Relaxed structures from a DFT study of these cases:
- (1-ethyl-1,4-cyclohexadiene)(ethylbenzene)ruthenium adsorbed on a full inhibitor layer of butylphosphonic acid (bound by BuPO3H2 + OH* → PC4H10O3* + H2O; 0.7 per nm²) on methylated amorphous SiO2 (a model of SiOCH), with 2.8 Si-CH3 and 1.4 OH per nm²
- the reaction O-H* + Ru(PhEt)(Et-chd) → O-Ru(PhEt)(Et-chd·H)* (Ru(PhEt)(Et-chd) = (1-ethyl-1,4-cyclohexadiene)(ethylbenzene)ruthenium) at a full inhibitor layer of butylphosphonic acid (bound by BuPO3H2 + OH* → PC4H10O3* + H2O; 0.7 per nm²) on methylated amorphous SiO2 (a model of SiOCH), with 2.8 Si-CH3 and 1.4 OH per nm²
- the reaction [C4H10O3P]* + Ru(PhEt)(Et-chd) → [C4H10O3P]Ru(PhEt)* + Et-chd (Ru(PhEt)(Et-chd) = (1-ethyl-1,4-cyclohexadiene)(ethylbenzene)ruthenium) at a full inhibitor layer of butylphosphonic acid (bound by BuPO3H2 + OH* → PC4H10O3* + H2O; 0.7 per nm²) on methylated amorphous SiO2 (a model of SiOCH), with 2.8 Si-CH3 and 1.4 OH per nm²
- the reaction Ru(PhEt)(Et-chd) → Ru(PhEt)* + Et-chd (Ru(PhEt)(Et-chd) = (1-ethyl-1,4-cyclohexadiene)(ethylbenzene)ruthenium) at a full inhibitor layer of butylphosphonic acid (bound by BuPO3H2 + OH* → PC4H10O3* + H2O; 0.7 per nm²) on methylated amorphous SiO2 (a model of SiOCH), with 2.8 Si-CH3 and 1.4 OH per nm²

They can include metastable forms and reference structures, such as a clean host or a free molecule. Learned potentials proposed many of the starting structures, and made any amorphous part.

A slab (C8H29O58PSi29), relaxed in r2SCAN+rVV10 with the first 34 atoms held:
125
Lattice="12.0481 0 0 -0.1842 12.0409 0 0 0 25" pbc="T T F"
H 6.495 8.504 6
H 1.397 2.37 6.221
H 5.891 4.253 6.189
H 11.44 11.547 6.236
O 0.269 11.591 6.618
O 0.771 2.226 6.933
O 8.161 3.645 7.092
H 10.633 4.226 7.212
Si 6.606 3.958 7.436
Si 6.571 8.685 7.449
Si 0.771 0.764 7.654
O 7.192 10.182 7.744
H 2.94 4.14 7.884
Si 9.444 3.98 8.027
O 5.941 2.668 8.148
O 7.549 7.546 8.092
O 5.076 8.57 8.086
O 2.237 0.405 8.21
O 6.488 5.182 8.481
O 9.145 0.083 8.704
O 11.695 0.874 8.784
O 9.067 5.368 8.81
O 3.884 10.753 8.875
O 9.703 2.679 8.951
Si 7.654 6.183 8.968
Si 7.948 10.878 9.001
Si 3.326 0.06 9.347
Si 10.2 1.178 9.301
Si 4.285 9.267 9.312
O 8.806 9.659 9.647
O 2.968 8.441 9.835
O 6.863 11.426 10.101
O 5.329 9.28 10.562
O 2.308 11.819 10.685
Si 3.023 4.29 9.318
O 3.066 5.889 9.426
O 4.48 1.155 9.657
Si 5.362 2.51 9.66
O 4.378 3.733 9.995
O 1.796 3.592 10.113
O 7.329 6.38 10.544
Si 2.876 7.008 10.539
O 6.544 2.638 10.771
O 10.347 1.101 10.906
O 1.414 6.753 11.198
Si 9.195 9.486 11.207
O 10.671 10.014 11.515
Si 1.341 3.288 11.642
O 11.768 3.264 11.566
O 4.143 7.025 11.566
O 9.028 7.954 11.636
O 9.058 3.199 11.711
Si 7.091 11.494 11.73
Si 10.462 2.385 11.899
Si 4.999 8.377 11.918
Si 7.621 2.473 11.966
Si 7.72 7.052 11.953
Si 1.983 0.271 12.135
O 7.92 0.887 12.061
O 8.165 10.356 12.096
O 1.998 1.901 12.169
O 0.288 11.814 12.333
O 6.439 7.922 12.495
O 1.803 4.555 12.581
Si 1.207 6.075 12.655
Si 11.387 10.626 12.824
O 5.895 11.294 12.814
O 4.062 9.187 12.955
O 8.146 6.062 13.157
O 2.703 11.489 13.185
O 11.754 5.987 13.263
O 10.656 1.895 13.421
O 0.151 9.361 13.439
O 7.147 2.91 13.454
O 1.925 7.18 13.63
O 10.32 11.31 13.862
H 10.087 8.416 14.044
Si 3.332 10.228 13.957
H 8.434 9.007 14.082
Si 1.074 8.385 14.349
Si 10.19 0.755 14.454
Si 5.845 11.439 14.476
Si 8.638 6.6 14.64
C 9.143 8.359 14.582
O 6.063 0.978 14.841
O 8.655 1.06 14.824
Si 7.313 2.015 14.823
Si 11.555 6.056 14.909
O 2.228 9.421 14.887
O 1.381 1.149 14.997
O 4.415 10.838 14.968
O 9.975 5.817 15.171
H 8.099 10.664 15.249
H 6.67 5.84 15.345
H 0.232 3.765 15.377
O 0.078 7.567 15.352
H 6.829 9.452 15.509
C 7.056 10.518 15.499
H 9.319 8.737 15.59
H 1.541 4.908 15.681
O 7.429 6.312 15.693
C 0.465 4.754 15.782
O 11.022 0.906 15.864
H 1.193 10.704 15.943
P 0.528 0.656 16.089
C 7.316 3.08 16.312
H 8.134 3.802 16.299
O 0.386 11.116 16.296
H 6.379 3.631 16.412
H 6.897 10.893 16.515
H 0.222 4.762 16.847
H 2.941 11.937 16.885
H 2.737 2.301 17.214
H 7.428 2.454 17.2
H 5.082 1.257 17.554
C 0.847 1.393 17.693
H 0.323 2.352 17.711
C 3.169 0.311 17.896
C 2.345 1.594 17.952
C 4.63 0.546 18.249
H 5.016 11.658 18.193
H 0.388 0.755 18.453
H 2.548 11.604 18.567
H 2.463 2.06 18.935
H 4.736 0.946 19.261

A slab (C16H39O58PRuSi29), relaxed in r2SCAN+rVV10 with the first 34 atoms held:
144
Lattice="12.0481 0 0 -0.1842 12.0409 0 0 0 30" pbc="T T F"
H 6.495 8.504 6
H 1.397 2.37 6.221
H 5.891 4.253 6.189
H 11.44 11.547 6.235
O 0.269 11.591 6.618
O 0.771 2.226 6.933
O 8.161 3.645 7.092
H 10.633 4.226 7.212
Si 6.606 3.958 7.436
Si 6.571 8.685 7.449
Si 0.771 0.764 7.654
O 7.192 10.182 7.744
H 2.94 4.14 7.884
Si 9.444 3.98 8.027
O 5.941 2.668 8.148
O 7.549 7.546 8.092
O 5.076 8.57 8.086
O 2.237 0.405 8.21
O 6.488 5.182 8.481
O 9.145 0.083 8.704
O 11.695 0.874 8.784
O 9.067 5.368 8.81
O 3.884 10.753 8.875
O 9.703 2.679 8.951
Si 7.654 6.183 8.968
Si 7.948 10.878 9.001
Si 3.326 0.06 9.346
Si 10.2 1.178 9.301
Si 4.285 9.267 9.312
O 8.806 9.659 9.647
O 2.968 8.441 9.835
O 6.863 11.426 10.101
O 5.329 9.28 10.562
O 2.308 11.819 10.685
Si 3.015 4.289 9.318
O 3.058 5.887 9.425
O 4.482 1.155 9.658
Si 5.361 2.513 9.664
O 4.371 3.733 9.994
O 1.786 3.591 10.111
O 7.32 6.395 10.536
Si 2.876 7.008 10.538
O 6.534 2.655 10.786
O 10.34 1.098 10.908
O 1.415 6.758 11.201
Si 9.203 9.494 11.206
O 10.683 10.012 11.507
Si 1.338 3.287 11.643
O 11.764 3.26 11.577
O 4.147 7.022 11.561
O 9.053 3.197 11.716
O 9.027 7.964 11.651
Si 7.089 11.491 11.732
Si 10.456 2.379 11.906
Si 7.712 7.066 11.938
Si 4.993 8.378 11.918
Si 7.612 2.483 11.983
Si 1.986 0.272 12.137
O 7.89 0.894 12.073
O 8.182 10.371 12.095
O 1.998 1.901 12.167
O 0.295 11.806 12.341
O 6.436 7.925 12.499
O 1.807 4.556 12.575
Si 1.216 6.076 12.656
Si 11.387 10.622 12.827
O 5.901 11.25 12.815
O 4.046 9.182 12.948
O 8.145 6.035 13.112
O 2.714 11.498 13.188
O 11.767 5.986 13.275
O 10.643 1.883 13.425
O 7.167 2.932 13.482
O 0.128 9.348 13.451
O 1.929 7.183 13.633
O 10.314 11.298 13.86
Si 3.33 10.228 13.957
H 8.326 8.943 14.134
H 10.015 8.455 14.193
Si 1.074 8.386 14.352
Si 10.178 0.742 14.459
Si 5.844 11.427 14.475
Si 8.65 6.535 14.584
C 9.037 8.312 14.654
O 6.04 0.975 14.787
O 8.638 1.036 14.815
Si 7.302 1.997 14.835
Si 11.608 6.039 14.929
O 2.219 9.429 14.882
O 1.349 1.173 14.986
O 4.418 10.819 14.969
O 10.005 5.758 15.127
H 0.307 3.754 15.319
H 8.095 10.66 15.289
H 6.996 5.281 15.443
O 0.085 7.563 15.361
C 7.05 10.553 15.547
H 6.798 9.496 15.634
H 1.599 4.903 15.682
O 7.532 6.043 15.691
H 9.119 8.625 15.697
C 0.524 4.728 15.768
O 11.001 0.889 15.868
H 1.22 10.753 15.966
P 0.514 0.689 16.097
O 0.417 11.155 16.337
C 7.289 2.967 16.384
H 6.39 3.579 16.503
H 8.194 3.594 16.535
H 6.902 11 16.536
H 0.257 4.69 16.825
H 3.122 0.023 16.958
H 2.65 2.442 17.141
H 7.288 2.253 17.213
Ru 9.203 5.652 17.293
H 5.021 1.515 17.474
H 11.284 9.198 17.6
C 0.805 1.48 17.679
H 0.224 2.406 17.676
C 3.168 0.514 17.935
C 2.291 1.762 17.92
H 11.751 6.764 17.937
H 9.115 10.434 17.971
C 4.622 0.842 18.235
H 5.055 11.982 18.239
C 10.743 6.651 18.335
H 0.388 0.839 18.46
H 10.514 11.336 18.547
C 10.781 9.189 18.574
C 10.05 7.89 18.7
C 9.921 10.435 18.709
H 2.595 11.84 18.668
H 2.39 2.287 18.875
C 10.413 5.384 18.943
C 8.213 6.382 19.025
H 11.142 4.594 19.087
H 7.14 6.255 19.145
C 8.75 7.737 19.057
H 4.73 1.328 19.208
C 9.043 5.242 19.308
H 8.111 8.576 19.308
H 11.595 9.214 19.311
H 8.638 4.316 19.699
H 9.465 10.506 19.699

A slab (C8H29O58PSi29), relaxed in r2SCAN+rVV10 with the first 34 atoms held:
125
Lattice="12.0481 0 0 -0.1842 12.0409 0 0 0 25" pbc="T T F"
H 6.495 8.504 6
H 1.397 2.37 6.221
H 5.891 4.253 6.189
H 11.44 11.547 6.235
O 0.269 11.591 6.618
O 0.771 2.226 6.933
O 8.161 3.645 7.092
H 10.633 4.226 7.212
Si 6.606 3.958 7.436
Si 6.571 8.685 7.449
Si 0.771 0.764 7.654
O 7.192 10.182 7.744
H 2.94 4.14 7.884
Si 9.444 3.98 8.027
O 5.941 2.668 8.148
O 7.549 7.546 8.092
O 5.076 8.57 8.086
O 2.237 0.405 8.21
O 6.488 5.182 8.481
O 9.145 0.083 8.704
O 11.695 0.874 8.784
O 9.067 5.368 8.81
O 3.884 10.753 8.875
O 9.703 2.679 8.951
Si 7.654 6.183 8.968
Si 7.948 10.878 9.001
Si 3.326 0.06 9.347
Si 10.2 1.178 9.301
Si 4.285 9.267 9.312
O 8.806 9.659 9.647
O 2.968 8.441 9.835
O 6.863 11.426 10.101
O 5.329 9.28 10.562
O 2.308 11.819 10.685
Si 3.016 4.3 9.329
O 3.008 5.894 9.467
O 4.47 1.165 9.661
Si 5.365 2.515 9.67
O 4.385 3.749 9.988
O 1.805 3.593 10.145
O 7.308 6.461 10.516
Si 2.848 7.024 10.58
O 6.526 2.625 10.817
O 10.323 1.089 10.901
Si 9.195 9.486 11.218
O 1.405 6.79 11.289
O 11.724 3.27 11.522
O 10.665 10.042 11.514
O 4.135 7.03 11.58
Si 1.295 3.314 11.658
O 9.02 7.969 11.717
Si 7.087 11.473 11.717
O 9.029 3.168 11.847
Si 10.456 2.351 11.903
Si 4.974 8.396 11.917
Si 7.574 2.415 12.039
Si 7.679 7.087 11.952
Si 2.001 0.289 12.131
O 7.937 0.851 12.062
O 8.163 10.351 12.1
O 1.958 1.925 12.211
O 0.311 11.83 12.342
O 6.413 7.959 12.515
O 1.684 4.57 12.639
O 5.857 11.287 12.748
Si 1.157 6.119 12.752
Si 11.431 10.61 12.816
O 3.991 9.242 12.875
O 8.011 5.958 13.032
O 0.26 9.354 13.322
O 2.73 11.599 13.251
O 10.742 1.839 13.391
O 11.7 6.114 13.363
O 7.085 2.763 13.547
H 9.213 3.888 13.73
O 1.932 7.168 13.737
O 10.431 11.267 13.935
Si 3.359 10.272 13.957
Si 1.135 8.466 14.364
Si 5.96 11.263 14.417
Si 10.321 0.737 14.49
O 9.182 4.274 14.615
Si 8.502 5.764 14.576
H 7.056 9.13 14.702
H 8.27 10.402 14.745
O 8.78 1.013 14.848
O 6.221 0.747 14.936
Si 7.384 1.875 14.926
Si 11.299 6.466 14.942
O 2.272 9.488 14.882
O 9.712 6.798 14.96
O 4.519 10.739 14.951
H 1.576 2.086 15.119
H 4.34 3.4 15.144
H 2.833 4.295 15.132
C 7.262 10.142 15.056
H 3.097 1.23 15.183
H 6.247 5.399 15.44
O 0.076 7.819 15.398
O 11.269 1.078 15.749
H 11.432 4.137 15.662
C 7.093 6.029 15.718
H 6.77 7.07 15.655
C 2.307 1.65 15.812
C 3.569 3.829 15.791
H 1.475 11.621 16.023
H 0.854 5.046 16.114
C 11.812 5.082 16.053
H 7.224 10.138 16.148
H 4.026 4.617 16.394
C 7.269 2.766 16.522
C 1.665 0.505 16.608
H 6.334 3.317 16.619
C 2.933 2.752 16.661
H 8.104 3.438 16.696
H 7.353 5.828 16.758
P 12.002 0.708 17.116
H 11.422 5.242 17.062
H 7.281 1.996 17.298
H 3.691 2.305 17.313
H 2.191 3.2 17.331
H 11.968 2.867 17.372
H 2.24 0.279 17.511
O 11.251 11.62 17.843
O 11.882 2.079 17.923

A slab (C16H39O58PRuSi29), relaxed in r2SCAN+rVV10 with the first 34 atoms held:
144
Lattice="12.0481 0 0 -0.1842 12.0409 0 0 0 30" pbc="T T F"
H 6.495 8.504 6
H 1.397 2.37 6.221
H 5.891 4.253 6.189
H 11.44 11.547 6.235
O 0.269 11.591 6.618
O 0.771 2.226 6.933
O 8.161 3.645 7.092
H 10.633 4.226 7.212
Si 6.606 3.958 7.436
Si 6.571 8.685 7.449
Si 0.771 0.764 7.654
O 7.192 10.182 7.744
H 2.94 4.14 7.884
Si 9.444 3.98 8.027
O 5.941 2.668 8.148
O 7.549 7.546 8.092
O 5.076 8.57 8.086
O 2.237 0.405 8.21
O 6.488 5.182 8.481
O 9.145 0.083 8.704
O 11.695 0.874 8.784
O 9.067 5.368 8.81
O 3.884 10.753 8.875
O 9.703 2.679 8.951
Si 7.654 6.183 8.968
Si 7.948 10.878 9.001
Si 3.326 0.06 9.346
Si 10.2 1.178 9.301
Si 4.285 9.267 9.312
O 8.806 9.659 9.647
O 2.968 8.441 9.835
O 6.863 11.426 10.101
O 5.329 9.28 10.562
O 2.308 11.819 10.685
Si 3.011 4.301 9.334
O 2.973 5.893 9.485
O 4.467 1.17 9.664
Si 5.365 2.519 9.669
O 4.388 3.758 9.985
O 1.812 3.58 10.157
O 7.299 6.474 10.509
Si 2.836 7.029 10.598
O 6.535 2.627 10.809
O 10.333 1.096 10.905
Si 9.206 9.485 11.216
O 1.408 6.804 11.341
O 11.74 3.269 11.548
O 10.678 10.042 11.506
O 4.139 7.028 11.579
Si 1.312 3.319 11.677
O 9.018 7.969 11.719
Si 7.096 11.473 11.714
Si 10.469 2.351 11.919
O 9.041 3.165 11.859
Si 7.669 7.094 11.947
Si 4.969 8.398 11.917
Si 7.58 2.421 12.036
Si 2.017 0.293 12.128
O 7.937 0.854 12.067
O 8.181 10.36 12.095
O 1.979 1.928 12.229
O 0.326 11.846 12.364
O 6.411 7.975 12.517
O 1.709 4.574 12.654
O 5.867 11.265 12.738
Si 1.163 6.117 12.805
Si 11.441 10.616 12.81
O 3.967 9.227 12.873
O 7.968 5.943 13.012
O 2.774 11.602 13.226
O 0.295 9.371 13.294
O 10.757 1.847 13.417
O 11.713 6.062 13.433
O 7.074 2.774 13.535
H 9.227 3.92 13.773
O 1.921 7.18 13.79
O 10.411 11.278 13.904
Si 3.376 10.277 13.956
Si 1.111 8.486 14.385
Si 5.985 11.253 14.406
Si 10.303 0.732 14.491
Si 8.452 5.795 14.564
H 1.765 0.664 14.748
O 9.126 4.303 14.654
H 7.095 9.136 14.735
H 8.308 10.404 14.684
H 2.796 2.723 14.843
O 6.222 0.742 14.907
O 8.778 1.053 14.867
Si 7.361 1.892 14.916
O 9.65 6.858 14.884
O 2.265 9.518 14.894
O 4.556 10.705 14.937
Si 11.234 6.509 14.972
C 7.312 10.16 15.043
H 1.183 3.106 15.379
H 6.181 5.498 15.428
O -0.005 7.882 15.373
C 2.095 2.576 15.672
C 7.052 6.089 15.712
H 6.767 7.143 15.673
O 11.201 0.99 15.836
C 1.852 1.071 15.756
H 4.186 4.342 15.838
H 11.235 4.265 16.001
H 7.312 10.196 16.135
H 2.703 0.542 16.207
H 2.743 5.268 16.215
C 11.622 5.251 16.255
H 0.65 5.201 16.423
O 0.217 10.911 16.42
P 0.425 0.347 16.54
C 7.182 2.793 16.501
H 6.276 3.4 16.517
C 3.425 4.508 16.606
H 8.035 3.424 16.733
H 7.307 5.859 16.748
C 2.715 3.197 16.922
H 11.171 5.578 17.197
H 3.78 7.629 17.182
H 5.347 9.429 17.234
Ru 1.931 9.811 17.196
H 7.078 2.035 17.281
H 3.435 2.49 17.347
H 4.587 11.833 17.419
H 3.913 4.931 17.486
H 1.957 3.36 17.698
C 3.098 8.159 17.849
H 6.267 11.606 17.95
O 0.284 0.816 18.044
H 0.068 1.75 18.154
C 5.003 9.856 18.182
C 5.224 11.364 18.172
C 3.58 9.417 18.379
H 2.094 6.292 18.535
C 2.092 7.378 18.564
H 5.629 9.405 18.964
C 2.59 10.142 19.115
H 4.988 11.808 19.142
C 1.159 8.08 19.245
C 1.286 9.533 19.2
H 2.776 11.134 19.512
H 0.486 10.136 19.621
H 0.356 7.604 19.799
